Relaxed surfaces of ZrVP (Pnma)

Miller indices refer to the conventional cell with roughly a = 6.6 Å, b = 3.5 Å, c = 7.9 Å. A slab's termination, or an adsorbate's site, needn't be the most stable one. Unless it was free, the lattice is the bulk crystal's, which may come from another functional.

A (013) slab (20 P, 20 V and 20 Zr atoms), relaxed in r2SCAN:
60
Lattice="6.6117 0 0 0 13.1637 0 0 0 24.4482" pbc="T T F"
Zr 2.997 4.724 7.586
Zr 0.308 11.306 7.586
P 1.591 0.515 7.685
P 1.715 7.096 7.685
V 0.839 2.725 8.041
V 2.467 9.307 8.041
P 5.07 3.174 8.19
P 4.847 9.756 8.19
V 5.834 0.793 8.344
V 4.084 7.375 8.344
Zr 6.357 5.483 8.523
Zr 3.56 12.065 8.523
Zr 3.085 1.944 9.553
Zr 0.221 8.526 9.553
P 1.721 4.245 9.785
P 1.585 10.827 9.785
V 2.47 6.576 9.988
V 0.836 13.158 9.988
V 4.146 4.662 10.267
V 5.771 11.243 10.267
P 5.007 0.373 10.497
P 4.911 6.955 10.497
Zr 6.334 2.702 10.603
Zr 3.584 9.283 10.603
Zr 0.277 5.7 11.695
Zr 3.029 12.282 11.695
P 1.739 1.469 11.89
P 1.567 8.051 11.89
V 2.466 3.789 12.036
V 0.84 10.371 12.036
V 4.146 1.826 12.412
V 5.772 8.408 12.412
P 4.873 4.146 12.558
P 5.044 10.728 12.558
Zr 3.582 6.496 12.753
Zr 6.335 13.078 12.753
Zr 0.278 2.913 13.845
Zr 3.028 9.495 13.845
P 1.605 5.241 13.951
P 1.701 11.823 13.951
V 2.465 0.953 14.181
V 0.841 7.535 14.181
V 5.776 5.621 14.46
V 4.142 12.202 14.46
P 4.891 1.37 14.663
P 5.027 7.951 14.663
Zr 3.527 3.671 14.895
Zr 6.391 10.252 14.895
Zr 0.255 0.131 15.925
Zr 3.051 6.713 15.925
V 0.778 4.821 16.104
V 2.528 11.403 16.104
P 1.542 2.441 16.258
P 1.764 9.023 16.258
V 5.773 2.889 16.408
V 4.144 9.471 16.408
P 5.02 5.1 16.764
P 4.897 11.682 16.764
Zr 3.614 0.89 16.862
Zr 6.303 7.472 16.862

A (104) slab (24 P, 24 V and 24 Zr atoms), relaxed in r2SCAN with the first 29 atoms held:
72
Lattice="3.5098 0 0 0 27.6015 0 0 0 26.4945" pbc="T T F"
V 2.632 23.492 11.203
V 2.632 13.117 11.285
P 0.877 1.964 11.421
P 2.632 15.622 11.378
Zr 0.877 21.142 11.425
Zr 0.877 17.608 11.703
Zr 2.632 9.993 12.217
Zr 2.632 6.46 12.495
P 0.877 11.979 12.542
P 2.632 25.638 12.499
V 0.877 14.484 12.635
V 0.877 4.109 12.717
V 2.632 2.226 13.096
V 2.632 19.452 13.177
P 0.877 8.299 13.313
P 2.632 21.957 13.27
Zr 0.877 27.477 13.317
Zr 0.877 23.943 13.595
Zr 2.632 16.328 14.109
P 2.632 4.371 14.392
Zr 2.632 12.795 14.388
P 0.877 18.314 14.434
V 0.877 20.819 14.527
V 0.877 10.444 14.609
V 2.632 8.561 14.988
V 2.632 25.787 15.07
P 2.632 0.691 15.163
Zr 0.877 6.21 15.21
P 0.877 14.634 15.205
P 2.632 3.02 7.603
V 2.632 0.64 7.697
Zr 0.877 4.955 8.021
Zr 2.632 24.987 8.575
P 0.877 26.944 8.68
P 2.632 13.028 8.818
Zr 2.632 21.22 8.762
V 0.877 1.854 8.872
V 0.877 19.007 9.053
V 2.632 6.788 9.429
V 2.632 17.262 9.36
P 2.632 9.242 9.541
Zr 0.877 14.876 9.475
P 0.877 23.148 9.517
Zr 0.877 11.299 9.741
Zr 2.632 3.699 10.34
Zr 2.632 0.129 10.592
P 0.877 5.664 10.633
V 0.877 8.152 10.748
P 2.632 19.321 10.664
V 0.877 25.367 10.764
Zr 0.877 2.648 15.494
Zr 2.632 22.651 16.021
P 2.632 10.771 16.268
Zr 2.632 19.137 16.271
P 0.877 24.63 16.347
V 0.877 27.124 16.364
V 0.877 16.778 16.517
V 2.632 14.941 16.833
V 2.632 4.521 16.937
P 2.632 7.015 17.109
Zr 0.877 12.66 17.071
P 0.877 20.937 17.054
Zr 0.877 8.961 17.233
Zr 2.632 1.346 17.919
V 0.877 5.748 18.137
P 2.632 17.095 18.149
P 0.877 3.39 18.189
Zr 2.632 25.375 18.229
V 0.877 22.989 18.356
V 2.632 21.239 18.679
P 0.877 27.231 18.838
Zr 0.877 18.969 18.893

A (113) slab (24 P, 24 V and 24 Zr atoms), relaxed in r2SCAN:
72
Lattice="7.4855 0 0 -2.5486 12.2028 0 0 0 26.2116" pbc="T T F"
V 6.294 2.547 7.713
P 0.6 4.282 7.824
Zr 3.18 4.783 7.753
Zr 0.188 6.885 7.768
P 3.195 10.242 7.891
V 2.846 7.815 8.13
P 5.024 6.679 8.201
P 2.775 0.502 8.3
V 5.209 9.004 8.357
Zr 0.569 10.016 8.5
Zr -2.337 11.968 8.505
V 4.214 2.343 8.818
V 2.356 12.16 9.462
Zr 1.456 2.54 9.642
Zr 6.024 4.541 9.575
P 6.374 1.859 9.902
V 1.312 5.565 9.97
P 1.43 7.984 9.979
V 3.593 6.684 10.228
P 3.444 4.247 10.273
P -1.43 10.292 10.289
Zr -1.124 7.65 10.536
Zr 3.467 9.653 10.497
V 0.031 12.191 10.696
V 0.691 9.834 11.512
Zr 7.313 0.169 11.687
Zr 4.394 2.179 11.67
P -0.156 5.568 11.93
P 2.173 11.741 11.88
V -0.346 3.147 12.009
P 1.797 1.884 12.247
V 1.976 4.31 12.194
P 4.399 7.937 12.319
Zr 4.736 5.285 12.535
Zr 1.81 7.3 12.516
V -1.611 9.854 12.675
V -0.938 7.464 13.536
Zr 3.127 10.018 13.696
Zr 0.201 12.032 13.677
P 0.538 9.381 13.893
V 5.509 0.805 14.017
P 5.689 3.231 13.965
V 0.346 1.968 14.202
P 2.764 5.577 14.332
P -2.393 11.75 14.282
Zr 3.092 2.936 14.542
Zr 0.173 4.946 14.525
V 4.246 7.484 14.7
V 4.906 5.127 15.515
Zr 1.47 7.665 15.715
Zr -1.425 9.668 15.675
P 4.042 0.868 15.939
P -1.119 7.026 15.923
V 1.344 10.634 15.984
P 3.507 9.334 16.233
V 3.625 11.753 16.242
P 1.111 3.256 16.309
Zr 1.461 0.574 16.637
Zr 6.03 2.575 16.57
V 2.581 5.158 16.75
V 3.272 2.772 17.393
Zr -0.211 5.35 17.706
Zr 4.368 7.302 17.711
P 4.71 4.613 17.912
V -0.272 8.314 17.855
P -0.087 10.639 18.011
V 2.091 9.502 18.081
P 1.742 7.076 18.321
P 6.885 0.833 18.387
Zr 4.748 10.433 18.444
Zr 4.306 0.332 18.458
V 1.191 2.568 18.499

A (203) slab (20 P, 20 V and 20 Zr atoms), relaxed in r2SCAN with the first 24 atoms held:
60
Lattice="3.5098 0 0 0 25.3593 0 0 0 26.2987" pbc="T T F"
P 2.632 23.336 11.54
Zr 2.632 4.004 11.62
V 2.632 11.735 11.597
V 0.877 18.109 11.623
V 2.632 7.251 11.921
V 0.877 13.624 11.948
Zr 0.877 21.355 11.925
P 0.877 2.023 12.004
Zr 2.632 15.888 12.619
P 0.877 5.726 12.662
P 2.632 9.54 12.942
Zr 0.877 24.737 12.985
P 2.632 13.242 13.6
V 2.632 1.641 13.656
V 0.877 8.015 13.683
Zr 2.632 19.27 13.679
V 0.877 3.53 14.007
Zr 0.877 11.261 13.984
V 2.632 22.516 13.981
P 0.877 17.289 14.064
Zr 2.632 5.794 14.679
P 0.877 20.991 14.722
Zr 0.877 14.643 15.044
P 2.632 24.805 15.001
Zr 2.632 24.146 7.648
P 0.877 22.169 7.94
V 2.632 2.078 7.996
P 0.877 0.545 8.523
P 2.632 4.3 8.824
Zr 0.877 19.608 8.931
V 0.877 2.805 9.575
P 2.632 8.031 9.576
V 2.632 21.797 9.552
Zr 2.632 14.08 9.676
Zr 0.877 6.105 9.828
V 0.877 23.753 9.897
P 0.877 12.107 9.984
V 2.632 17.378 9.971
Zr 2.632 0.613 10.572
P 0.877 15.794 10.606
Zr 0.877 9.505 10.828
P 2.632 19.652 10.872
V 0.877 23.231 15.642
P 2.632 3.209 15.682
Zr 2.632 9.161 15.739
V 2.632 16.855 15.707
Zr 0.877 1.163 15.902
P 0.877 7.191 16.092
V 2.632 12.412 16.086
V 0.877 18.82 16.051
Zr 2.632 21.009 16.67
P 0.877 10.854 16.789
Zr 0.877 4.71 17.118
P 2.632 14.711 17.081
V 2.632 6.87 17.687
V 0.877 13.119 17.71
P 2.632 18.436 17.66
V 0.877 8.677 18.033
Zr 0.877 16.458 17.967
Zr 2.632 10.792 18.728

A (001) slab (8 P, 8 V and 8 Zr atoms), relaxed in r2SCAN:
24
Lattice="3.5098 0 0 0 6.6117 0 0 0 29.5227" pbc="T T F"
Zr 0.877 3.587 7.586
P 2.632 1.596 7.798
V 2.632 5.779 8.41
V 0.877 0.846 9.274
P 0.877 5.027 9.882
Zr 2.632 3.045 10.17
Zr 2.632 6.327 11.435
P 0.877 1.722 11.694
V 0.877 4.147 12.338
V 2.632 2.451 13.236
P 2.632 4.88 13.864
Zr 0.877 0.264 14.122
Zr 0.877 3.57 15.401
P 2.632 1.574 15.659
V 2.632 5.757 16.287
V 0.877 0.841 17.185
P 0.877 5.028 17.829
Zr 2.632 3.021 18.088
Zr 2.632 6.351 19.352
P 0.877 1.721 19.641
V 0.877 4.152 20.249
V 2.632 2.473 21.113
P 2.632 4.902 21.724
Zr 0.877 0.281 21.937

A (010) slab (12 P, 12 V and 12 Zr atoms), relaxed in r2SCAN:
36
Lattice="6.6117 0 0 0 7.9005 0 0 0 23.7744" pbc="T T F"
P 4.979 5.062 7.446
P 1.673 6.789 7.446
Zr 0.403 1.3 7.558
Zr 3.708 2.65 7.558
V 0.651 4.373 7.682
V 3.957 7.478 7.682
P 4.935 1.074 9.236
P 1.629 2.877 9.236
Zr 3.014 5.286 9.219
Zr 6.32 6.565 9.219
V 2.451 0.459 9.281
V 5.757 3.491 9.281
Zr 0.281 1.331 11.02
Zr 3.587 2.619 11.02
V 0.849 4.378 11.023
P 5.02 5.048 11.007
P 1.714 6.803 11.007
V 4.155 7.472 11.023
V 2.457 0.428 12.751
P 4.897 1.097 12.767
P 1.591 2.853 12.767
V 5.763 3.522 12.751
Zr 3.025 5.281 12.754
Zr 6.33 6.57 12.754
V 0.855 4.409 14.493
P 4.983 5.024 14.539
P 1.677 6.827 14.539
V 4.161 7.442 14.493
Zr 0.291 1.336 14.556
Zr 3.597 2.614 14.556
V 2.654 0.423 16.093
V 5.96 3.527 16.093
Zr 2.903 5.25 16.216
Zr 6.209 6.601 16.216
P 4.938 1.112 16.328
P 1.633 2.839 16.328

A (201) slab (16 P, 16 V and 16 Zr atoms), relaxed in r2SCAN:
48
Lattice="3.5098 0 0 0 17.1284 0 0 0 26.2285" pbc="T T F"
P 0.877 1.989 7.496
V 2.632 3.702 7.702
V 0.877 16.677 7.804
Zr 0.877 6.168 7.87
P 0.877 8.879 8.217
Zr 0.877 13.543 8.292
Zr 2.632 10.857 8.79
P 2.632 15.485 8.868
Zr 2.632 1.095 9.299
V 0.877 3.573 9.485
V 2.632 7.794 9.476
P 2.632 5.268 9.597
P 0.877 11.873 10.492
V 2.632 13.57 10.549
V 0.877 9.321 10.689
Zr 0.877 16.001 10.838
P 0.877 1.66 11.258
Zr 0.877 6.247 11.347
Zr 2.632 3.592 11.866
P 2.632 8.184 11.934
Zr 2.632 10.988 12.323
V 2.632 0.524 12.5
V 0.877 13.385 12.512
P 2.632 15.07 12.612
P 0.877 4.611 13.616
V 0.877 2.028 13.728
V 2.632 6.296 13.717
Zr 0.877 8.693 13.905
P 0.877 11.497 14.294
Zr 0.877 16.089 14.363
Zr 2.632 13.433 14.881
P 2.632 0.892 14.97
Zr 2.632 3.679 15.39
V 2.632 10.359 15.539
V 0.877 6.111 15.679
P 2.632 7.807 15.737
P 0.877 14.412 16.631
V 2.632 16.107 16.744
V 0.877 11.886 16.753
Zr 0.877 1.457 16.929
P 0.877 4.196 17.36
Zr 0.877 8.824 17.438
Zr 2.632 6.138 17.936
P 2.632 10.802 18.011
V 2.632 3.003 18.424
Zr 2.632 13.513 18.359
V 0.877 15.978 18.526
P 2.632 0.563 18.732
